Relaxed surfaces of SrAs2P (C2/m)

Miller indices refer to the conventional cell with roughly a = 9.7 Å, b = 7.6 Å, c = 5.8 Å, beta = 113.6°. A slab's termination, or an adsorbate's site, needn't be the most stable one. Unless it was free, the lattice is the bulk crystal's, which may come from another functional.

A (001) slab (8 As, 4 P and 4 Sr atoms), relaxed in RPBE:
16
Lattice="6.1972 0 0 -1.3792 6.0417 0 0 0 24.7135" pbc="T T F"
Sr 1.12 4.048 8.094
As 1.715 1.067 8.458
P 3.93 1.808 8.535
As 4.159 4.133 8.458
P 4.66 1.226 10.598
As 0.704 1.972 10.622
As 3.052 4.917 10.622
Sr -0.155 5.065 11.608
Sr 3.016 2.536 13.105
P 5.778 0.334 14.115
As -0.191 2.685 14.091
As 2.158 5.63 14.091
P -1.068 5.794 16.179
As 2.526 0.493 16.255
As 4.899 3.469 16.255
Sr 1.741 3.553 16.62

A (001) slab with C added as an adsorbate (8 As, 1 C, 4 P and 4 Sr atoms), relaxed in RPBE with the first 9 atoms held:
17
Lattice="6.1972 0 0 -1.3792 6.0417 0 0 0 24.7135" pbc="T T F"
Sr 1.12 4.048 6.844
As 1.715 1.067 7.208
As 4.159 4.133 7.208
P 3.93 1.808 7.285
P 4.66 1.226 9.348
As 0.704 1.972 9.372
As 3.052 4.917 9.372
Sr -0.155 5.065 10.358
Sr 3.016 2.536 11.855
As -0.217 2.477 12.836
As 2.056 5.571 12.841
P 5.712 0.129 12.859
As 4.526 3.194 14.839
P 4.643 5.578 15.064
As 3.037 0.446 15.202
Sr 1.306 3.204 15.552
C 1.298 0.197 15.726

A (001) slab with C added as an adsorbate (8 As, 1 C, 4 P and 4 Sr atoms), relaxed in RPBE with the first 9 atoms held:
17
Lattice="6.1972 0 0 -1.3792 6.0417 0 0 0 24.7135" pbc="T T F"
Sr 1.12 4.048 6.844
As 1.715 1.067 7.208
As 4.159 4.133 7.208
P 3.93 1.808 7.285
P 4.66 1.226 9.348
As 0.704 1.972 9.372
As 3.052 4.917 9.372
Sr -0.155 5.065 10.358
Sr 3.016 2.536 11.855
As -0.192 3.019 12.802
As 2.621 5.725 12.885
P -0.127 0.713 13.308
As 2.666 0.8 14.781
As 5.042 3.496 15.163
Sr 1.933 3.762 15.42
P 5.769 1.261 15.659
C 4.095 1.784 15.683

A (001) slab with C added as an adsorbate (8 As, 1 C, 4 P and 4 Sr atoms), relaxed in RPBE with the first 9 atoms held:
17
Lattice="6.1972 0 0 -1.3792 6.0417 0 0 0 24.7135" pbc="T T F"
Sr 1.12 4.048 6.844
As 1.715 1.067 7.208
As 4.159 4.133 7.208
P 3.93 1.808 7.285
P 4.66 1.226 9.348
As 0.704 1.972 9.372
As 3.052 4.917 9.372
Sr -0.155 5.065 10.358
Sr 3.016 2.536 11.855
As -0.146 2.722 12.796
As 2.162 5.588 12.793
P 5.715 0.407 13.122
As 2.568 0.342 14.959
As 5.1 3.482 14.985
C -0.362 5.258 15.253
P 5.808 0.324 15.419
Sr 1.871 3.504 15.51

A (001) slab with C added as an adsorbate (8 As, 1 C, 4 P and 4 Sr atoms, net moment 0.1 μB), relaxed in RPBE with the first 9 atoms held:
17
Lattice="6.1972 0 0 -1.3792 6.0417 0 0 0 24.7135" pbc="T T F"
Sr 1.12 4.048 6.844
As 1.715 1.067 7.208
As 4.159 4.133 7.208
P 3.93 1.808 7.285
P 4.66 1.226 9.348
As 0.704 1.972 9.372
As 3.052 4.917 9.372
Sr -0.155 5.065 10.358
Sr 3.016 2.536 11.855
As -0.175 2.579 12.842
As 1.954 5.534 12.814
P 5.524 0.267 12.994
P 0.05 0.003 15.117
As 5.35 3.62 15.147
Sr 2.13 4.18 15.635
C 4.166 2.597 16.214
As 4.47 0.849 16.63

A (001) slab (8 As, 4 P and 4 Sr atoms), relaxed in RPBE with the first 9 atoms held:
16
Lattice="6.1972 0 0 -1.3792 6.0417 0 0 0 24.7135" pbc="T T F"
Sr 1.12 4.048 6.844
As 1.715 1.067 7.208
As 4.159 4.133 7.208
P 3.93 1.808 7.285
P 4.66 1.226 9.348
As 0.704 1.972 9.372
As 3.052 4.917 9.372
Sr -0.155 5.065 10.358
Sr 3.016 2.536 11.855
P 6.038 0.656 12.817
As 2.488 5.688 12.817
As -0.15 3.032 12.954
As 2.907 0.851 14.833
P 0.551 0.494 14.952
Sr 3.27 4.035 15.395
As 0.123 2.791 15.469

A (22-1) slab (16 As, 8 P and 8 Sr atoms), relaxed in r2SCAN+rVV10:
32
Lattice="6.064 0 0 -2.2172 11.1438 0 0 0 25.0372" pbc="T T F"
P 2.552 4.417 7.935
As -0.4 6.599 8.042
As 3.909 0.937 8.233
As 4.783 4.383 8.197
Sr 0.893 1.825 8.332
Sr 3.324 9.16 8.281
As 0.391 10.051 8.37
P 1.81 6.332 8.762
P 0.474 9.395 10.636
As 5.895 0.308 10.944
Sr 3.651 2.777 10.953
As 0.666 3.704 11.062
As 1.897 5.819 11.062
Sr -1.086 6.664 11.16
As 2.713 9.202 11.279
P 2.031 0.072 11.73
P 0.894 3.061 13.308
As 4.058 5.075 13.758
Sr 1.793 7.613 13.877
As -1.19 8.458 13.975
As 0.042 10.573 13.975
Sr 5.338 0.356 14.084
As 3.094 2.826 14.093
P 0.234 4.882 14.402
P -1.103 7.945 16.275
Sr 2.031 1.308 16.705
As 0.317 4.225 16.667
As 5.08 2.196 16.804
Sr 3.448 5.117 16.756
As 1.988 9.894 16.84
As 1.108 7.678 16.995
P -1.844 9.86 17.103

A (001) slab (12 As, 6 P and 6 Sr atoms), relaxed in r2SCAN+rVV10:
24
Lattice="6.064 0 0 -1.354 5.911 0 0 0 29.8301" pbc="T T F"
Sr 1.033 4.009 8.021
As 1.608 1.074 8.456
P 3.796 1.808 8.512
As 4.023 4.104 8.456
P 4.497 1.249 10.558
As 0.639 1.996 10.564
As 2.907 4.842 10.564
Sr -0.204 4.994 11.46
Sr 2.85 2.561 13.033
P 5.565 0.398 13.887
As -0.235 2.704 13.883
As 2.021 5.536 13.883
As 2.413 0.595 15.947
As 4.669 3.426 15.947
P -1.131 5.733 15.943
Sr 1.585 3.569 16.797
Sr 4.638 1.136 18.37
As 1.527 1.288 19.266
As 3.795 4.135 19.266
P -0.062 4.882 19.273
P 0.639 4.323 21.318
As 0.412 2.027 21.374
As 2.826 5.057 21.374
Sr 3.402 2.121 21.809

A (111) slab (12 As, 6 P and 6 Sr atoms), relaxed in r2SCAN+rVV10 with the first 8 atoms held:
24
Lattice="6.064 0 0 2.9245 9.0819 0 0 0 24.6137" pbc="T T F"
As 4.514 7.374 11.187
As 7.159 4.456 11.608
P 6.708 7.997 11.643
Sr 1.065 1.153 12.252
Sr 4.077 4.085 12.362
As 4.047 0.782 13.005
P 7.422 6.323 12.971
As 3.552 6.946 13.427
As 5.704 2.477 7.637
P 1.813 3.098 8.087
As 5.007 8.578 8.732
Sr 5.153 5.259 8.846
Sr 8.048 8.464 8.871
As 2.078 5.057 9.376
P 2.542 1.621 9.605
As 4.788 2.193 9.935
As 6.418 3.044 14.679
P 2.6 3.617 15.009
As 3.063 0.181 15.237
Sr 6.082 5.856 15.742
Sr 8.977 9.061 15.767
As 3.059 5.741 15.882
P 3.328 2.139 16.526
As 5.501 2.761 16.976

A (100) slab (12 As, 6 P and 6 Sr atoms), relaxed in r2SCAN+rVV10 with the first 8 atoms held:
24
Lattice="5.8232 0 0 0 7.5581 0 0 0 27.3529" pbc="T T F"
P 1.126 3.779 12.094
P 4.697 3.779 12.063
As 1.611 1.808 13.23
As 1.611 5.75 13.23
Sr 4.431 0 13.552
Sr 3.251 3.779 14.968
As 0.248 1.971 15.29
As 0.248 5.587 15.29
P 5.047 7.343 7.592
P 3.172 0.869 7.845
As 5.136 1.919 8.665
As 5.426 5.434 8.852
Sr 2.511 3.771 9.114
Sr 1.28 7.545 10.548
As 4.156 5.726 10.937
As 4.169 1.828 10.971
P 2.946 0.001 16.316
P 0.728 0 16.417
As 3.416 1.852 17.646
As 3.415 5.704 17.64
Sr 0.735 3.775 17.913
Sr 5.161 7.553 19.331
As 2.239 1.265 19.72
As 2.241 6.284 19.719

A (221) slab (20 As, 10 P and 10 Sr atoms), relaxed in r2SCAN+rVV10:
40
Lattice="6.064 0 0 1.1389 13.8371 0 0 0 27.2679" pbc="T T F"
As 5.743 2.317 8.02
Sr 6.073 12.95 8.313
P 1.882 2.731 8.607
As 3.028 12.977 8.658
As 5.569 8.306 9.736
P 2.587 1.037 9.864
Sr 5.319 4.815 9.889
As 3.094 10.907 10.068
As 4.863 1.455 10.17
As 2.212 4.328 10.29
Sr 2.436 7.664 10.62
P 5.173 11.487 10.954
P 5.808 9.5 11.698
Sr 2.136 13.59 12.073
As 1.094 3.223 12.25
As 1.912 10.276 12.264
As 4.495 6.121 12.606
As 5.149 13.061 12.666
Sr 4.025 2.576 12.964
P 0.649 6.58 13.203
P 1.354 4.642 14.064
Sr 4.041 8.646 14.304
As 4.056 11.998 14.602
As 3.571 5.101 14.662
As 0.09 0.945 15.004
As 0.908 7.999 15.018
Sr 1.005 11.469 15.195
P 2.258 1.722 15.57
P 4.032 13.572 16.314
Sr 5.63 3.558 16.648
As 5.855 6.894 16.978
As 3.203 9.767 17.098
As 4.972 0.315 17.2
Sr 2.747 6.407 17.379
P 5.479 10.185 17.404
As 2.497 2.916 17.532
As 6.178 12.082 18.61
P 6.185 8.491 18.66
Sr 3.132 12.109 18.955
As 2.323 8.905 19.248

A (021) slab (16 As, 8 P and 8 Sr atoms), relaxed in r2SCAN+rVV10:
32
Lattice="7.0019 0 0 -3.3316 8.8807 0 0 0 26.565" pbc="T T F"
As 1.233 2.189 7.999
P 5.23 4.385 8.025
As -0.638 6.427 8.11
Sr 5.317 0.29 8.327
Sr 2.14 4.928 9.131
As -2.551 7.413 9.246
As -0.627 2.925 9.416
P 2.687 1.452 9.626
P 1.419 0.098 10.837
As 1.519 7.425 11.061
Sr -1.392 5.379 11.193
As 3.283 3.03 11.26
Sr 5.791 1.312 12.26
As 1.136 3.721 12.261
As -0.415 8.116 12.401
P 3.037 6.675 12.671
P 1.79 5.266 13.894
As 5.242 3.825 14.164
Sr 2.367 1.749 14.305
As 3.69 8.221 14.304
As 4.875 0.03 15.305
Sr -0.783 6.562 15.372
As 3.308 4.516 15.504
P -0.262 2.962 15.728
P 5.471 1.608 16.938
As 1.784 0.135 17.149
As 0.375 4.529 17.319
Sr 2.687 7.014 17.434
Sr 2.841 2.771 18.238
As -1.537 5.515 18.455
P -0.404 7.557 18.54
As -0.076 0.872 18.566

A (31-1) slab (16 As, 8 P and 8 Sr atoms), relaxed in r2SCAN+rVV10:
32
Lattice="7.0019 0 0 -0.7826 9.509 0 0 0 26.0143" pbc="T T F"
As 2.449 6.884 7.722
Sr 4.958 0.615 7.764
As 6.116 3.582 8.289
P 0.298 7.493 8.307
As 3.848 3.177 9.094
P 1.86 8.688 9.187
As 0.438 1.775 9.324
Sr 4.805 6.368 9.792
Sr 1.323 4.835 10.255
As 5.817 0.477 10.666
P 4.253 2.143 11.112
As 2.282 7.997 11.375
As 0.089 7.144 11.984
P 5.599 3.581 12.127
Sr 1.577 1.077 12.381
As 4.148 5.307 12.666
As 2.071 4.202 13.348
Sr 4.643 8.432 13.633
P 0.62 5.928 13.887
As 6.131 2.365 14.03
As 3.937 1.513 14.64
P 1.966 7.366 14.903
As 0.402 9.032 15.348
Sr 4.896 4.674 15.759
Sr 1.414 3.141 16.223
As 5.781 7.734 16.69
P 4.359 0.821 16.828
As 2.371 6.332 16.92
P 5.921 2.016 17.707
As 0.103 5.927 17.725
Sr 1.262 8.894 18.25
As 3.771 2.625 18.292

A (011) slab (20 As, 10 P and 10 Sr atoms), relaxed in r2SCAN+rVV10:
40
Lattice="9.5412 0 0 2.2697 9.2095 0 0 0 25.9177" pbc="T T F"
As 9.494 8.084 7.75
As 8.804 3.579 7.921
Sr 7.185 6.182 8.319
P 1.199 4.693 8.563
P 5.877 0.469 8.742
Sr 2.983 8.12 9.093
As 9.086 1.773 9.509
As 9.994 6.603 9.667
As 5.192 4.243 9.83
As 6.246 8.775 9.775
Sr 2.683 2.554 10.343
P 7.12 1.002 10.514
P 3.97 5.8 11.034
Sr 8.645 4.259 11.23
As 7.159 7.166 11.494
As 5.937 2.69 11.598
As 1.156 0.292 12.052
As 2.128 4.971 12.208
Sr 10.338 7.872 12.612
P 5.319 6.403 12.705
P 9.472 1.89 13.213
Sr 4.452 0.421 13.306
As 3.122 3.323 13.71
As 4.094 8.002 13.866
As 8.854 5.604 14.32
As 7.632 1.127 14.424
Sr 6.146 4.035 14.688
P 1.279 2.494 14.884
P 7.671 7.292 15.404
Sr 2.567 5.739 15.575
As 9.599 4.051 16.088
As 10.814 8.728 16.142
As 4.796 1.69 16.251
As 5.705 6.52 16.409
Sr 2.266 0.173 16.824
P 8.914 7.825 17.176
P 4.05 3.6 17.355
Sr 7.605 2.112 17.599
As 5.987 4.715 17.997
As 5.296 0.21 18.167

A (221) slab (20 As, 10 P and 10 Sr atoms), relaxed in r2SCAN+rVV10:
40
Lattice="6.064 0 0 1.1389 13.8371 0 0 0 26.6139" pbc="T T F"
As 4.273 7.213 7.715
Sr 3.362 4.024 8.145
As 4.269 0.881 8.186
P 6.45 7.709 8.315
P 1.11 5.877 9.279
Sr 3.572 9.678 9.457
As 3.831 13.463 9.557
As 5.487 2.289 9.865
As 3.272 6.49 9.879
As 6.547 9.369 10.003
Sr 6.744 12.73 10.316
P 1.976 2.846 10.638
P 2.593 0.903 11.49
Sr 5.36 4.858 11.677
As 5.412 8.28 11.929
As 4.824 1.377 12.029
As 2.742 11.116 12.269
As 2.251 4.307 12.392
Sr 2.302 7.655 12.563
P 4.934 11.622 12.867
P 5.625 9.696 13.747
Sr 2.193 13.663 14.051
As 1.105 3.174 14.222
As 1.753 10.202 14.345
As 4.596 6.104 14.585
As 5.148 13.038 14.685
Sr 4.06 2.624 14.937
P 0.763 6.578 15.124
P 1.38 4.635 15.976
Sr 3.815 8.589 16.298
As 4.012 11.95 16.611
As 0.084 0.991 16.735
As 3.934 5.192 16.749
As 0.664 7.856 17.057
Sr 6.987 11.64 17.157
P 2.246 1.604 17.335
P 4.109 13.609 18.299
As 5.151 6.601 18.428
Sr 6.059 3.457 18.469
As 5.147 0.269 18.899

A (201) slab (16 As, 8 P and 8 Sr atoms), relaxed in r2SCAN+rVV10:
32
Lattice="7.5581 0 0 -3.779 8.835 0 0 0 26.4914" pbc="T T F"
As -1.817 5.107 7.828
As 1.817 5.107 7.828
P 0 3.714 8.203
Sr 0 7.486 8.561
Sr 3.779 3.225 9.539
P 3.779 8.535 9.713
As -1.887 5.553 10.247
As 1.887 5.553 10.247
As 1.987 0.677 10.428
As 5.571 0.677 10.428
P 3.779 6.727 10.984
Sr 0 2.97 11.3
Sr 0 6.956 12.394
P 3.779 3.482 12.76
As 1.834 0.509 12.903
As 5.724 0.509 12.903
As -1.834 4.449 13.588
As 1.834 4.449 13.588
P 3.779 1.476 13.731
Sr 3.779 6.836 14.097
Sr 0 1.988 15.192
P 0 7.065 15.508
As 1.987 4.281 16.064
As 5.571 4.281 16.064
As -1.892 8.24 16.244
As 1.892 8.24 16.244
P 0 5.258 16.779
Sr 3.779 1.732 16.953
Sr 3.779 6.307 17.93
P 0 1.244 18.288
As -1.962 8.685 18.663
As 1.962 8.685 18.663

A (130) slab (20 As, 10 P and 10 Sr atoms), relaxed in r2SCAN+rVV10:
40
Lattice="5.8232 0 0 -0.2449 13.6231 0 0 0 29.5083" pbc="T T F"
As 3.979 0.482 8.152
As 1.947 1.82 8.4
Sr 2.428 11.385 9.498
As 2.796 8.136 10.067
P 1.176 0.655 10.229
P 4.806 0.971 10.234
Sr 3.195 3.57 10.728
As 5.342 11.028 10.815
Sr 0.234 6.885 11.352
As 4.048 12.882 11.735
P 2.633 9.221 12.095
As 1.606 1.591 12.346
P 4.825 9.432 12.378
As 0.229 3.631 12.509
As 3.439 5.771 13.139
Sr 1.183 12.227 13.173
As 2.08 7.731 13.812
Sr 4.458 1.431 14.039
As 5.339 10.021 14.557
P 0.743 4.215 14.745
P 2.976 4.168 14.764
As 3.958 11.985 14.951
Sr 5.084 6.953 15.47
As 1.638 0.652 15.696
Sr 2.291 9.779 16.336
As 0.279 2.613 16.37
As 3.49 4.753 16.999
P 4.472 12.574 17.13
As 2.113 6.792 17.163
P 0.841 12.785 17.414
As 5.249 9.125 17.774
Sr 3.485 1.499 18.157
As 3.955 10.978 18.693
Sr 0.524 4.813 18.78
P 4.736 7.412 19.274
P 2.543 7.729 19.279
As 0.923 0.247 19.441
Sr 1.046 10.621 20.011
As 1.771 6.563 21.108
As 5.563 7.901 21.357

A (100) slab (12 As, 6 P and 6 Sr atoms), relaxed in r2SCAN+rVV10:
24
Lattice="5.8232 0 0 0 7.5581 0 0 0 28.4568" pbc="T T F"
P 4.158 0 8.169
As 5.335 1.935 8.74
As 5.335 5.624 8.74
Sr 2.474 3.779 9.089
Sr 1.352 0 10.45
As 4.206 1.882 10.893
As 4.206 5.676 10.893
P 1.093 3.779 12.071
P 4.715 3.779 12.195
As 1.612 1.795 13.206
As 1.612 5.763 13.206
Sr 4.432 0 13.472
Sr 3.251 3.779 14.985
As 0.247 1.984 15.251
As 0.247 5.574 15.251
P 2.968 0 16.262
P 0.766 0 16.386
As 3.477 1.897 17.564
As 3.477 5.661 17.564
Sr 0.507 3.779 18.007
Sr 5.208 0 19.368
As 2.347 1.845 19.717
As 2.347 5.714 19.717
P 3.525 3.779 20.288
